Relaxed structures from a DFT study of a Si vacancy near the interface of pseudomorphic Si0.75Ge0.25 on Si(001)

They can include metastable forms and reference structures, such as a clean host or a free molecule. Learned potentials proposed many of the starting structures, and made any amorphous part.

A periodic cell (Ge30Si209, charge -4), relaxed in r2SCAN:
239
Lattice="12.174 0 0 0 12.174 0 0 0 32.9198" pbc="T T T"
Si 7.911 0.609 0.676
Si 11.556 1.867 0.682
Si 3.035 3.041 0.703
Si 6.677 4.297 0.68
Ge 10.341 5.485 0.707
Si 1.827 6.694 0.703
Si 5.471 7.938 0.697
Ge 9.119 9.146 0.702
Ge 0.625 10.319 0.681
Si 4.265 11.575 0.706
Ge 0.009 0.035 2.084
Si 3.657 1.222 2.077
Ge 7.309 2.451 2.079
Si 10.967 3.641 2.105
Si 2.404 4.856 2.058
Si 6.105 6.117 2.05
Si 9.747 7.319 2.119
Si 1.228 8.486 2.108
Si 4.854 9.746 2.085
Si 8.469 10.986 2.085
Ge 4.25 5.495 3.438
Si 7.911 6.709 3.439
Si 1.865 0.609 3.467
Si 5.47 1.796 3.462
Si 9.165 3.028 3.48
Si 0.604 4.274 3.462
Si 11.58 7.892 3.48
Si 3.04 9.134 3.47
Si 6.672 10.351 3.464
Ge 10.306 11.567 3.5
Si 6.09 -0.001 4.845
Si 3.611 7.313 4.848
Si 7.297 8.511 4.798
Si 10.975 9.705 4.835
Si 2.469 10.97 4.83
Si 9.725 1.24 4.9
Ge 1.214 2.43 4.875
Ge 4.872 3.621 4.884
Ge 8.532 4.874 4.861
Si 0.004 6.071 4.863
Si 7.894 0.627 6.233
Si 1.825 6.667 6.238
Ge 5.484 7.868 6.22
Ge 9.14 9.067 6.215
Ge 0.626 10.354 6.235
Si 4.266 11.603 6.214
Si 11.543 1.812 6.284
Si 3.037 3.035 6.299
Si 6.711 4.239 6.28
Si 10.386 5.451 6.267
Si 3.664 1.208 7.639
Si 7.311 2.422 7.638
Si 2.433 4.859 7.643
Si 6.082 6.032 7.647
Si 9.725 7.232 7.637
Si 1.214 8.481 7.599
Ge 4.887 9.769 7.617
Ge 8.545 10.962 7.632
Si 0.01 0.011 7.663
Si 10.965 3.633 7.657
Si 1.848 0.602 9.017
Si 5.489 1.829 9.003
Si 9.137 3.003 9.019
Si 0.622 4.237 9.026
Si 4.266 5.416 9.015
Si 7.91 6.625 8.996
Ge 11.563 7.889 9.023
Ge 3.012 9.119 9.021
Si 6.72 10.331 9.022
Si 10.387 11.551 9.044
Ge 6.132 -0.001 10.405
Si 9.746 1.182 10.396
Si 1.262 2.419 10.392
Si 4.871 3.612 10.415
Si 8.495 4.816 10.376
Si 0.033 6.046 10.409
Ge 3.664 7.241 10.437
Ge 7.321 8.477 10.403
Si 10.962 9.735 10.435
Si 2.395 10.956 10.409
Si 7.971 0.585 11.821
Ge 11.603 1.754 11.788
Si 3.053 3.006 11.805
Si 6.702 4.223 11.779
Ge 10.33 5.473 11.765
Si 1.816 6.637 11.824
Si 5.507 7.843 11.825
Si 9.15 9.124 11.808
Si 0.62 10.304 11.799
Ge 4.245 11.538 11.805
Si 7.335 2.413 13.149
Si 3.615 1.182 13.204
Ge 10.967 3.622 13.211
Si 2.453 4.823 13.184
Si 6.109 6.029 13.181
Si 9.715 7.302 13.175
Si 1.247 8.486 13.159
Ge 4.912 9.673 13.236
Si 8.552 10.925 13.197
Si 0.02 12.082 13.211
Si 4.279 5.441 14.547
Si 1.831 0.494 14.588
Ge 5.498 1.784 14.556
Si 9.101 3.026 14.566
Si 0.655 4.219 14.567
Si 7.919 6.667 14.556
Ge 11.57 7.899 14.558
Si 3.033 9.071 14.582
Si 6.779 10.297 14.619
Si 10.374 11.485 14.581
Ge 9.73 1.171 15.938
Si 4.883 3.641 15.94
Si 8.522 4.849 15.925
Si 3.675 7.261 15.921
Ge 1.232 2.362 15.954
Ge 0.032 6.029 15.987
Si 7.39 8.462 15.996
Si 10.971 9.699 16.015
Si 2.409 10.847 15.998
Si 6.107 12.108 15.96
Si 7.909 0.533 17.348
Si 3.086 3.023 17.316
Si 6.705 4.242 17.297
Si 10.312 5.42 17.33
Si 1.897 6.688 17.34
Si 5.499 7.89 17.281
Si 4.261 11.521 17.296
Si 11.564 1.752 17.354
Si 9.232 8.982 17.434
Si 0.614 10.182 17.438
Si 3.661 1.188 18.655
Si 7.318 2.405 18.661
Si 10.978 3.609 18.663
Si 2.425 4.834 18.659
Si 6.081 6.071 18.655
Si 4.886 9.714 18.654
Si 8.572 10.873 18.694
Si 0.008 12.087 18.694
Si 9.938 7.154 18.881
Si 1.149 8.3 18.887
Si 1.803 0.679 20.019
Si 5.478 1.824 20.015
Si 9.148 3.002 20.022
Si 0.506 4.55 19.997
Si 4.239 5.5 20.012
Si 7.921 6.658 19.993
Si 3.047 9.143 20
Si 6.71 10.318 20.021
Si 10.41 11.386 20.082
Si 11.872 6.993 20.689
Si 1.155 2.602 21.296
Si 9.766 1.139 21.356
Si 4.853 3.67 21.36
Si 8.519 4.856 21.377
Si 3.646 7.344 21.386
Si 7.334 8.496 21.376
Si 11.062 9.444 21.383
Si 2.415 10.991 21.361
Si 6.093 12.167 21.365
Si 10.423 5.701 22.486
Si 1.63 6.842 22.493
Si 7.915 0.62 22.721
Si 11.558 1.901 22.688
Si 2.989 3.113 22.687
Si 6.679 4.274 22.717
Si 5.487 7.932 22.72
Si 9.152 9.156 22.733
Si 0.581 10.386 22.725
Si 4.245 11.597 22.713
Si 10.951 3.818 23.929
Si 2.333 5.011 23.934
Si 3.626 1.274 24.047
Si 12.168 0.068 24.052
Si 7.298 2.458 24.068
Si 6.073 6.107 24.077
Si 9.712 7.31 24.061
Si 1.229 8.563 24.057
Si 4.864 9.767 24.074
Si 8.515 10.977 24.079
Si 1.815 0.655 25.423
Si 5.459 1.863 25.416
Si 9.155 3.129 25.357
Si 0.584 4.328 25.363
Si 4.185 5.531 25.36
Si 7.901 6.719 25.438
Si 11.555 7.95 25.401
Si 3.035 9.165 25.434
Si 6.686 10.381 25.436
Si 10.348 11.615 25.42
Si 9.74 1.29 26.747
Si 4.826 3.705 26.745
Si 6.067 0.038 26.785
Si 1.2 2.502 26.751
Si 8.508 4.892 26.783
Si 12.159 6.126 26.769
Si 3.641 7.334 26.78
Si 7.293 8.549 26.792
Si 10.953 9.774 26.773
Si 2.428 10.999 26.784
Si 7.91 0.66 28.121
Si 11.561 1.874 28.129
Si 3.025 3.084 28.132
Si 6.664 4.288 28.124
Si 10.339 5.504 28.139
Si 1.813 6.726 28.14
Si 5.467 7.933 28.146
Si 9.127 9.166 28.142
Si 0.602 10.381 28.142
Si 4.248 11.601 28.155
Si 12.169 0.04 29.496
Si 3.637 1.258 29.508
Si 7.278 2.464 29.5
Si 10.948 3.684 29.514
Si 2.426 4.903 29.507
Si 6.072 6.106 29.507
Si 9.728 7.329 29.502
Si 1.212 8.552 29.507
Si 4.86 9.761 29.504
Si 8.516 11.001 29.495
Si 1.818 0.634 30.874
Si 5.465 1.85 30.881
Si 9.111 3.065 30.867
Si 0.609 4.285 30.875
Si 4.25 5.499 30.882
Si 7.899 6.717 30.864
Si 11.558 7.929 30.861
Si 3.045 9.146 30.875
Si 6.689 10.376 30.861
Si 10.346 11.602 30.862
Si 6.079 0.015 32.242
Si 9.732 1.241 32.24
Si 1.212 2.457 32.243
Si 8.489 4.885 32.224
Si 0.015 6.115 32.233
Si 7.272 8.537 32.221
Si 10.947 9.758 32.2
Si 2.465 10.981 32.225
Si 4.852 3.67 32.252
Si 3.645 7.321 32.256

A periodic cell (Ge30Si209, charge -3, net moment 1 μB), relaxed in r2SCAN:
239
Lattice="12.174 0 0 0 12.174 0 0 0 32.9198" pbc="T T T"
Si 7.901 0.593 0.679
Si 11.548 1.851 0.685
Si 3.024 3.028 0.704
Si 6.665 4.281 0.679
Ge 10.328 5.471 0.706
Si 1.815 6.68 0.703
Si 5.454 7.918 0.698
Ge 9.105 9.129 0.705
Ge 0.615 10.304 0.685
Si 4.256 11.561 0.708
Ge 0.008 0.026 2.087
Si 3.654 1.214 2.079
Ge 7.305 2.441 2.079
Si 10.963 3.632 2.104
Si 2.401 4.849 2.06
Si 6.1 6.105 2.052
Si 9.744 7.308 2.119
Si 1.225 8.478 2.109
Si 4.851 9.736 2.085
Si 8.467 10.976 2.086
Ge 4.246 5.497 3.442
Si 7.906 6.709 3.439
Si 1.863 0.611 3.471
Si 5.467 1.797 3.464
Si 9.161 3.029 3.479
Si 0.6 4.276 3.463
Si 11.577 7.894 3.48
Si 3.037 9.137 3.471
Si 6.668 10.352 3.464
Ge 10.305 11.567 3.501
Si 6.094 0.006 4.846
Si 7.302 8.519 4.798
Si 10.981 9.712 4.839
Si 2.473 10.978 4.835
Si 9.728 1.246 4.901
Ge 1.217 2.439 4.878
Ge 4.875 3.629 4.885
Ge 8.537 4.881 4.86
Si 0.011 6.081 4.865
Si 3.619 7.324 4.851
Si 7.898 0.643 6.235
Si 1.832 6.689 6.239
Ge 5.49 7.893 6.222
Ge 9.143 9.084 6.216
Ge 0.631 10.371 6.24
Si 4.271 11.621 6.217
Si 11.545 1.828 6.285
Si 3.04 3.055 6.3
Si 6.715 4.258 6.276
Si 10.39 5.469 6.264
Si 3.674 1.234 7.64
Si 7.321 2.446 7.635
Si 2.448 4.888 7.642
Si 6.097 6.061 7.642
Si 9.739 7.255 7.636
Si 1.23 8.505 7.606
Ge 4.903 9.798 7.625
Ge 8.556 10.982 7.633
Si 0.019 0.034 7.666
Si 10.974 3.657 7.654
Si 1.858 0.635 9.018
Si 5.499 1.866 9.003
Si 9.144 3.04 9.016
Si 0.632 4.277 9.018
Si 4.284 5.457 9.013
Si 7.923 6.658 8.995
Ge 11.575 7.922 9.024
Ge 3.031 9.151 9.03
Si 6.735 10.371 9.034
Si 10.395 11.582 9.047
Ge 6.15 0.051 10.415
Si 9.753 1.223 10.392
Si 1.278 2.467 10.38
Si 4.902 3.662 10.409
Si 8.514 4.856 10.379
Si 0.05 6.085 10.41
Ge 3.694 7.279 10.447
Ge 7.344 8.514 10.405
Si 10.981 9.77 10.438
Si 2.417 10.995 10.413
Si 7.982 0.662 11.837
Ge 11.613 1.812 11.765
Si 3.077 3.069 11.776
Si 6.726 4.277 11.793
Ge 10.345 5.525 11.768
Si 1.836 6.684 11.822
Si 5.541 7.882 11.84
Si 9.167 9.169 11.81
Si 0.641 10.348 11.799
Ge 4.269 11.581 11.813
Si 3.648 1.263 13.172
Si 7.378 2.502 13.195
Ge 10.983 3.671 13.205
Si 2.485 4.874 13.174
Si 6.158 6.08 13.216
Si 9.737 7.354 13.185
Si 1.27 8.531 13.164
Ge 4.949 9.715 13.247
Si 8.555 10.986 13.179
Si 0.039 12.151 13.18
Si 1.861 0.587 14.532
Si 0.679 4.266 14.536
Si 10.378 11.574 14.527
Ge 5.512 1.854 14.557
Si 9.146 3.154 14.633
Si 4.306 5.49 14.551
Si 7.97 6.729 14.613
Ge 11.589 7.96 14.563
Si 3.067 9.108 14.583
Si 6.817 10.339 14.639
Ge 9.738 1.236 15.922
Ge 1.256 2.426 15.935
Si 3.726 7.301 15.942
Si 2.451 10.951 15.913
Si 6.109 12.162 15.941
Si 4.928 3.711 15.961
Ge 0.055 6.058 15.959
Si 10.945 9.805 15.951
Si 8.654 4.997 16.066
Si 7.476 8.536 16.054
Si 7.89 0.615 17.316
Si 11.573 1.824 17.326
Si 3.105 3.074 17.315
Si 6.764 4.332 17.32
Si 1.899 6.731 17.304
Si 5.56 7.926 17.3
Si 0.627 10.339 17.269
Si 4.266 11.553 17.278
Si 10.468 5.677 17.54
Si 9.344 9.054 17.507
Si 3.656 1.21 18.643
Si 10.983 3.665 18.649
Si 0.928 8.425 18.619
Si 4.793 9.706 18.646
Si 8.496 10.946 18.632
Si 12.148 12.144 18.647
Si 7.314 2.462 18.654
Si 2.476 4.895 18.668
Si 6.258 6.163 18.713
Si 10.65 7.61 19.324
Si 2.868 9.066 19.926
Si 1.806 0.591 19.988
Si 5.477 1.827 20.003
Si 9.14 3.068 20.014
Si 0.619 4.264 20.023
Si 4.337 5.51 19.998
Si 8.201 6.804 20.02
Si 6.651 10.316 19.994
Si 10.3 11.548 20.014
Si 11.952 6.166 21.133
Si 10.803 9.533 21.125
Si 1.199 2.416 21.349
Si 3.568 7.298 21.328
Si 2.364 10.901 21.319
Si 6.052 12.15 21.347
Si 9.709 1.216 21.352
Si 4.849 3.652 21.357
Si 8.49 4.89 21.368
Si 7.256 8.491 21.367
Si 1.656 6.684 22.573
Si 0.463 10.241 22.564
Si 7.879 0.593 22.709
Si 11.536 1.808 22.708
Si 3.01 3.035 22.704
Si 6.668 4.249 22.713
Si 10.337 5.447 22.696
Si 5.401 7.904 22.691
Si 9.084 9.135 22.693
Si 4.199 11.536 22.683
Si 2.343 4.889 23.998
Si 9.697 7.287 24.037
Si 1.146 8.495 23.999
Si 12.113 12.094 23.992
Si 3.608 1.194 24.052
Si 7.265 2.418 24.07
Si 10.924 3.633 24.072
Si 6.03 6.081 24.055
Si 4.82 9.727 24.06
Si 8.485 10.942 24.072
Si 1.764 0.564 25.38
Si 5.434 1.803 25.42
Si 9.095 3.024 25.428
Si 0.574 4.246 25.419
Si 4.184 5.472 25.384
Si 7.873 6.685 25.408
Si 11.519 7.896 25.404
Si 2.973 9.112 25.386
Si 6.651 10.335 25.422
Si 10.314 11.551 25.42
Si 9.71 1.202 26.79
Si 1.179 2.404 26.759
Si 4.814 3.645 26.758
Si 8.479 4.857 26.777
Si 12.135 6.077 26.777
Si 3.601 7.296 26.76
Si 7.269 8.507 26.778
Si 10.923 9.722 26.778
Si 2.389 10.936 26.766
Si 6.046 12.157 26.788
Si 7.878 0.593 28.146
Si 11.537 1.818 28.147
Si 3.005 3.021 28.131
Si 6.646 4.247 28.131
Si 10.309 5.465 28.141
Si 1.789 6.687 28.14
Si 5.435 7.897 28.127
Si 9.097 9.12 28.144
Si 0.574 10.336 28.143
Si 4.216 11.548 28.141
Si 3.623 1.207 29.508
Si 7.267 2.424 29.504
Si 10.929 3.646 29.514
Si 2.405 4.856 29.497
Si 6.045 6.073 29.498
Si 9.706 7.291 29.505
Si 1.194 8.514 29.509
Si 4.841 9.722 29.498
Si 8.494 10.947 29.514
Si 12.153 12.166 29.509
Si 1.804 0.601 30.879
Si 5.449 1.816 30.881
Si 9.097 3.033 30.871
Si 0.59 4.257 30.874
Si 4.227 5.466 30.875
Si 7.873 6.687 30.862
Si 11.538 7.899 30.863
Si 3.028 9.115 30.874
Si 6.664 10.338 30.869
Si 10.327 11.565 30.871
Si 9.724 1.215 32.245
Si 1.202 2.433 32.243
Si 4.839 3.645 32.248
Si 8.476 4.861 32.222
Si 0.002 6.091 32.234
Si 7.256 8.507 32.228
Si 10.937 9.73 32.209
Si 2.457 10.954 32.229
Si 6.069 12.163 32.244
Si 3.631 7.294 32.252

A periodic cell (Ge30Si209, charge -3, net moment 1 μB), relaxed in r2SCAN:
239
Lattice="12.174 0 0 0 12.174 0 0 0 32.9198" pbc="T T T"
Si 7.92 0.589 0.68
Si 11.572 1.844 0.683
Si 3.045 3.022 0.7
Si 6.685 4.277 0.679
Ge 10.349 5.464 0.705
Si 1.832 6.673 0.699
Si 5.472 7.913 0.696
Ge 9.124 9.126 0.707
Ge 0.632 10.299 0.683
Si 4.272 11.555 0.708
Ge 0.016 0.018 2.086
Si 3.662 1.208 2.077
Ge 7.313 2.437 2.079
Si 10.974 3.625 2.102
Si 2.41 4.842 2.056
Si 6.109 6.1 2.051
Si 9.752 7.302 2.118
Si 1.232 8.471 2.105
Si 4.858 9.729 2.084
Si 8.475 10.972 2.087
Ge 4.249 5.499 3.439
Si 7.91 6.713 3.439
Si 1.864 0.613 3.47
Si 5.469 1.8 3.462
Si 9.165 3.032 3.478
Si 0.604 4.278 3.461
Si 11.579 7.897 3.479
Si 3.038 9.137 3.469
Si 6.67 10.354 3.463
Ge 10.306 11.572 3.501
Si 6.085 0.008 4.847
Si 3.61 7.324 4.849
Si 7.295 8.522 4.798
Si 10.972 9.715 4.837
Si 2.464 10.979 4.832
Si 9.717 1.25 4.901
Ge 1.207 2.439 4.876
Ge 4.868 3.631 4.884
Ge 8.529 4.883 4.859
Si 0.002 6.081 4.862
Si 7.882 0.655 6.236
Si 1.817 6.697 6.236
Ge 5.477 7.901 6.219
Ge 9.131 9.096 6.217
Ge 0.615 10.383 6.237
Si 4.256 11.63 6.215
Si 11.528 1.843 6.284
Si 3.026 3.063 6.296
Si 6.701 4.267 6.277
Si 10.376 5.48 6.263
Si 3.649 1.242 7.638
Si 7.295 2.456 7.639
Si 2.422 4.893 7.639
Si 6.074 6.07 7.642
Si 9.716 7.265 7.636
Si 1.204 8.514 7.599
Ge 4.878 9.805 7.621
Ge 8.533 10.995 7.636
Si 12.165 0.048 7.662
Si 10.947 3.669 7.656
Si 1.822 0.658 9.013
Si 5.466 1.88 9.004
Si 9.112 3.06 9.022
Si 0.602 4.293 9.019
Si 4.252 5.47 9.007
Si 7.896 6.675 8.997
Ge 11.547 7.941 9.023
Ge 2.997 9.168 9.021
Si 6.704 10.385 9.03
Si 10.367 11.607 9.05
Ge 6.112 0.061 10.412
Si 9.722 1.248 10.401
Si 1.239 2.485 10.387
Si 4.853 3.675 10.409
Si 8.47 4.875 10.387
Si 0.014 6.103 10.408
Ge 3.648 7.293 10.433
Ge 7.306 8.53 10.405
Si 10.943 9.79 10.435
Si 2.366 11.014 10.396
Si 7.943 0.68 11.833
Ge 11.577 1.843 11.786
Si 3.026 3.1 11.791
Si 6.665 4.297 11.793
Ge 10.307 5.546 11.766
Si 1.794 6.71 11.82
Si 5.486 7.904 11.824
Si 9.127 9.197 11.81
Si 0.596 10.377 11.798
Ge 4.206 11.612 11.79
Si 3.597 1.283 13.168
Si 7.317 2.514 13.184
Ge 10.946 3.711 13.226
Si 2.423 4.911 13.193
Si 6.063 6.099 13.208
Si 9.687 7.375 13.176
Si 1.22 8.559 13.158
Ge 4.864 9.742 13.207
Si 8.521 11.013 13.187
Si 12.172 12.173 13.194
Si 1.818 0.62 14.545
Ge 5.453 1.877 14.555
Si 9.09 3.153 14.61
Si 0.626 4.329 14.586
Si 4.218 5.54 14.593
Si 7.89 6.737 14.557
Ge 11.537 7.991 14.557
Si 3.004 9.142 14.582
Si 6.714 10.395 14.572
Si 10.345 11.598 14.56
Si 6.071 0.02 15.941
Ge 9.714 1.277 15.947
Ge 1.215 2.467 15.946
Si 7.294 8.556 15.918
Si 2.419 10.982 15.919
Si 4.848 3.726 15.958
Si 8.534 4.986 16.005
Ge 12.166 6.142 16.019
Si 3.578 7.354 15.999
Si 10.931 9.815 15.975
Si 7.868 0.626 17.319
Si 3.045 3.116 17.343
Si 6.687 4.309 17.302
Si 5.466 7.947 17.28
Si 9.098 9.145 17.307
Si 0.615 10.404 17.31
Si 4.242 11.588 17.289
Si 11.549 1.904 17.355
Si 10.316 5.645 17.459
Si 1.759 6.852 17.463
Si 8.531 10.981 18.648
Si 12.142 0.042 18.657
Si 3.639 1.248 18.66
Si 7.297 2.465 18.656
Si 10.938 3.739 18.701
Si 2.386 4.944 18.702
Si 6.066 6.118 18.657
Si 4.873 9.762 18.651
Si 9.81 7.54 18.887
Si 1.02 8.679 18.879
Si 1.804 0.649 20.014
Si 5.48 1.827 20.015
Si 9.15 2.972 20.028
Si 4.247 5.507 20.027
Si 7.909 6.692 19.997
Si 3.036 9.176 19.991
Si 6.718 10.325 20.006
Si 10.445 11.274 19.993
Si 0.542 4.441 20.084
Si 11.255 8.838 20.695
Si 9.798 1.046 21.298
Si 1.187 2.512 21.354
Si 4.867 3.658 21.367
Si 8.541 4.841 21.36
Si 12.069 6.384 21.386
Si 3.62 7.333 21.373
Si 7.307 8.486 21.387
Si 2.437 10.975 21.377
Si 6.107 12.155 21.356
Si 9.325 8.988 22.495
Si 0.536 10.127 22.488
Si 7.967 0.538 22.69
Si 11.571 1.75 22.688
Si 3.04 3.031 22.718
Si 6.714 4.232 22.715
Si 10.375 5.442 22.725
Si 1.805 6.672 22.734
Si 5.468 7.894 22.72
Si 4.279 11.554 22.714
Si 8.622 10.816 23.939
Si 0.006 12.008 23.93
Si 7.332 2.378 24.048
Si 3.659 1.193 24.066
Si 10.961 3.584 24.051
Si 2.442 4.848 24.076
Si 6.092 6.061 24.075
Si 9.727 7.264 24.058
Si 1.244 8.516 24.062
Si 4.883 9.72 24.076
Si 1.803 0.523 25.357
Si 5.499 1.788 25.415
Si 9.142 2.997 25.424
Si 0.61 4.213 25.416
Si 4.27 5.444 25.435
Si 7.923 6.661 25.435
Si 11.575 7.877 25.402
Si 3.058 9.107 25.436
Si 6.771 10.294 25.363
Si 10.374 11.501 25.365
Si 1.218 2.365 26.746
Si 6.128 12.119 26.747
Si 9.759 1.153 26.754
Si 4.889 3.612 26.784
Si 8.527 4.826 26.786
Si 0.004 6.052 26.773
Si 3.665 7.277 26.789
Si 7.317 8.491 26.784
Si 10.971 9.7 26.769
Si 2.448 10.932 26.782
Si 7.932 0.57 28.131
Si 11.574 1.785 28.13
Si 3.048 2.994 28.121
Si 10.355 5.443 28.142
Si 1.832 6.664 28.14
Si 5.491 7.886 28.146
Si 9.146 9.105 28.143
Si 0.619 10.319 28.139
Si 4.288 11.536 28.126
Si 6.705 4.223 28.155
Si 3.673 1.187 29.501
Si 7.316 2.393 29.508
Si 10.966 3.616 29.505
Si 2.443 4.831 29.491
Si 6.091 6.057 29.51
Si 9.743 7.273 29.503
Si 1.228 8.495 29.505
Si 4.88 9.712 29.502
Si 8.532 10.929 29.511
Si 0.014 12.145 29.506
Si 1.842 0.585 30.868
Si 5.487 1.804 30.881
Si 9.136 3.015 30.873
Si 0.623 4.237 30.866
Si 4.26 5.453 30.872
Si 7.912 6.676 30.869
Si 11.57 7.886 30.861
Si 3.058 9.105 30.87
Si 6.699 10.33 30.872
Si 10.36 11.553 30.87
Si 9.752 1.199 32.248
Si 1.231 2.416 32.237
Si 4.866 3.633 32.247
Si 8.504 4.845 32.223
Si 0.027 6.074 32.227
Si 3.654 7.282 32.248
Si 7.281 8.497 32.23
Si 10.959 9.716 32.207
Si 2.479 10.941 32.227
Si 6.093 12.152 32.247

A periodic cell (Ge30Si209, charge -3, net moment 1 μB), relaxed in r2SCAN:
239
Lattice="12.174 0 0 0 12.174 0 0 0 32.9198" pbc="T T T"
Si 7.91 0.609 0.677
Si 11.556 1.866 0.683
Si 3.035 3.041 0.704
Si 6.678 4.297 0.681
Ge 10.341 5.485 0.707
Si 1.827 6.694 0.703
Si 5.47 7.938 0.696
Ge 9.12 9.146 0.702
Ge 0.624 10.32 0.681
Si 4.265 11.575 0.706
Ge 0.009 0.034 2.084
Si 3.658 1.222 2.078
Ge 7.309 2.45 2.08
Si 10.967 3.64 2.104
Si 2.405 4.856 2.059
Si 6.106 6.117 2.051
Si 9.748 7.318 2.117
Si 1.228 8.487 2.106
Si 4.855 9.746 2.084
Si 8.47 10.986 2.084
Ge 4.251 5.495 3.439
Si 7.912 6.709 3.44
Si 1.864 0.609 3.468
Si 5.47 1.796 3.463
Si 9.165 3.028 3.48
Si 0.604 4.274 3.462
Si 11.581 7.892 3.479
Si 3.041 9.134 3.469
Si 6.672 10.351 3.463
Ge 10.306 11.567 3.499
Si 6.09 -0.001 4.846
Si 3.612 7.313 4.848
Si 7.297 8.511 4.798
Si 10.975 9.705 4.835
Si 2.468 10.97 4.83
Si 9.724 1.24 4.901
Ge 1.214 2.43 4.876
Ge 4.872 3.621 4.885
Ge 8.533 4.874 4.861
Si 0.005 6.072 4.863
Si 7.893 0.627 6.234
Si 1.826 6.667 6.238
Ge 5.483 7.868 6.219
Ge 9.14 9.067 6.214
Ge 0.626 10.353 6.235
Si 4.266 11.602 6.213
Si 11.542 1.812 6.284
Si 3.037 3.035 6.299
Si 6.712 4.239 6.278
Si 10.387 5.451 6.266
Si 3.664 1.208 7.639
Si 7.311 2.422 7.638
Si 2.433 4.859 7.643
Si 6.083 6.033 7.646
Si 9.726 7.233 7.636
Si 1.214 8.481 7.599
Ge 4.886 9.769 7.617
Ge 8.545 10.961 7.631
Si 0.01 0.01 7.662
Si 10.966 3.633 7.657
Si 1.847 0.602 9.017
Si 5.488 1.829 9.004
Si 9.137 3.003 9.019
Si 0.622 4.237 9.027
Si 4.267 5.417 9.015
Si 7.911 6.626 8.995
Ge 11.563 7.889 9.023
Ge 3.012 9.118 9.022
Si 6.719 10.331 9.021
Si 10.387 11.551 9.043
Si 9.746 1.182 10.396
Si 1.261 2.419 10.393
Si 4.871 3.612 10.415
Si 8.497 4.817 10.376
Si 0.033 6.047 10.409
Ge 3.664 7.241 10.436
Ge 7.322 8.478 10.402
Si 10.962 9.735 10.434
Si 2.395 10.956 10.409
Ge 6.131 12.172 10.405
Si 7.971 0.584 11.82
Ge 11.603 1.754 11.788
Si 3.053 3.005 11.804
Si 6.702 4.223 11.778
Ge 10.33 5.473 11.766
Si 1.816 6.637 11.824
Si 5.508 7.844 11.823
Si 9.15 9.124 11.807
Si 0.619 10.304 11.799
Ge 4.245 11.538 11.805
Si 7.335 2.413 13.148
Si 3.616 1.182 13.204
Ge 10.967 3.622 13.211
Si 2.453 4.823 13.184
Si 6.109 6.03 13.181
Si 9.715 7.303 13.175
Si 1.247 8.486 13.159
Ge 4.912 9.673 13.236
Si 8.553 10.925 13.197
Si 0.02 12.082 13.211
Si 4.279 5.441 14.547
Si 1.831 0.495 14.588
Ge 5.498 1.784 14.555
Si 9.101 3.026 14.566
Si 0.655 4.218 14.567
Si 7.919 6.667 14.556
Ge 11.57 7.898 14.559
Si 3.033 9.071 14.582
Si 6.778 10.297 14.619
Si 10.374 11.485 14.582
Ge 9.731 1.171 15.937
Si 4.884 3.641 15.94
Si 8.522 4.849 15.925
Si 3.676 7.261 15.92
Ge 1.232 2.362 15.954
Ge 0.033 6.029 15.986
Si 7.391 8.463 15.996
Si 10.971 9.699 16.014
Si 2.409 10.847 15.997
Si 6.107 12.108 15.96
Si 7.909 0.533 17.347
Si 3.086 3.023 17.315
Si 6.705 4.242 17.297
Si 10.313 5.419 17.329
Si 1.897 6.687 17.339
Si 5.499 7.89 17.281
Si 4.261 11.521 17.296
Si 11.564 1.752 17.354
Si 9.233 8.982 17.435
Si 0.615 10.182 17.437
Si 3.661 1.189 18.655
Si 7.318 2.405 18.661
Si 10.978 3.609 18.663
Si 2.426 4.835 18.658
Si 6.082 6.071 18.655
Si 4.886 9.714 18.654
Si 8.572 10.874 18.694
Si 0.008 12.087 18.694
Si 9.938 7.154 18.882
Si 1.15 8.3 18.886
Si 1.802 0.679 20.019
Si 5.478 1.824 20.015
Si 9.148 3.003 20.022
Si 0.506 4.55 19.995
Si 4.24 5.5 20.011
Si 7.921 6.659 19.994
Si 3.047 9.143 20
Si 6.71 10.318 20.022
Si 10.409 11.386 20.082
Si 11.872 6.993 20.688
Si 1.155 2.603 21.295
Si 9.766 1.139 21.356
Si 4.853 3.67 21.359
Si 8.519 4.856 21.378
Si 3.646 7.343 21.385
Si 7.333 8.497 21.377
Si 11.06 9.444 21.384
Si 2.414 10.991 21.361
Si 6.092 12.167 21.365
Si 10.422 5.701 22.487
Si 1.629 6.842 22.493
Si 7.915 0.62 22.721
Si 11.558 1.901 22.688
Si 2.988 3.113 22.687
Si 6.679 4.274 22.717
Si 5.486 7.932 22.72
Si 9.151 9.156 22.735
Si 0.58 10.386 22.725
Si 4.244 11.596 22.714
Si 10.951 3.818 23.929
Si 2.332 5.011 23.934
Si 3.625 1.275 24.047
Si 12.168 0.068 24.052
Si 7.298 2.458 24.068
Si 6.073 6.107 24.078
Si 9.712 7.311 24.061
Si 1.228 8.563 24.058
Si 4.864 9.767 24.074
Si 8.515 10.978 24.08
Si 1.815 0.655 25.423
Si 5.458 1.863 25.416
Si 9.154 3.129 25.357
Si 0.584 4.328 25.363
Si 4.184 5.531 25.359
Si 7.9 6.719 25.438
Si 11.554 7.95 25.402
Si 3.035 9.165 25.434
Si 6.685 10.381 25.436
Si 10.348 11.615 25.42
Si 9.74 1.29 26.749
Si 4.826 3.705 26.745
Si 6.066 0.038 26.786
Si 1.2 2.502 26.752
Si 8.508 4.893 26.784
Si 12.159 6.127 26.77
Si 3.64 7.334 26.78
Si 7.293 8.549 26.792
Si 10.952 9.774 26.773
Si 2.428 10.999 26.784
Si 7.909 0.66 28.121
Si 11.561 1.874 28.131
Si 3.025 3.084 28.132
Si 6.664 4.288 28.125
Si 10.338 5.505 28.14
Si 1.813 6.726 28.14
Si 5.467 7.933 28.146
Si 9.126 9.166 28.142
Si 0.602 10.38 28.142
Si 4.248 11.6 28.156
Si 12.169 0.039 29.496
Si 3.636 1.258 29.508
Si 7.278 2.465 29.5
Si 10.948 3.684 29.515
Si 2.426 4.903 29.507
Si 6.072 6.106 29.507
Si 9.728 7.33 29.502
Si 1.213 8.552 29.507
Si 4.86 9.761 29.504
Si 8.515 11.001 29.495
Si 1.818 0.634 30.874
Si 5.464 1.85 30.881
Si 9.112 3.064 30.867
Si 0.609 4.285 30.876
Si 4.25 5.499 30.882
Si 7.899 6.716 30.864
Si 11.558 7.929 30.861
Si 3.045 9.145 30.875
Si 6.689 10.376 30.862
Si 10.345 11.601 30.861
Si 6.078 0.015 32.242
Si 9.732 1.24 32.241
Si 1.212 2.456 32.243
Si 8.49 4.885 32.224
Si 0.015 6.115 32.234
Si 7.272 8.537 32.222
Si 10.947 9.758 32.201
Si 2.465 10.981 32.226
Si 4.852 3.671 32.252
Si 3.645 7.321 32.255
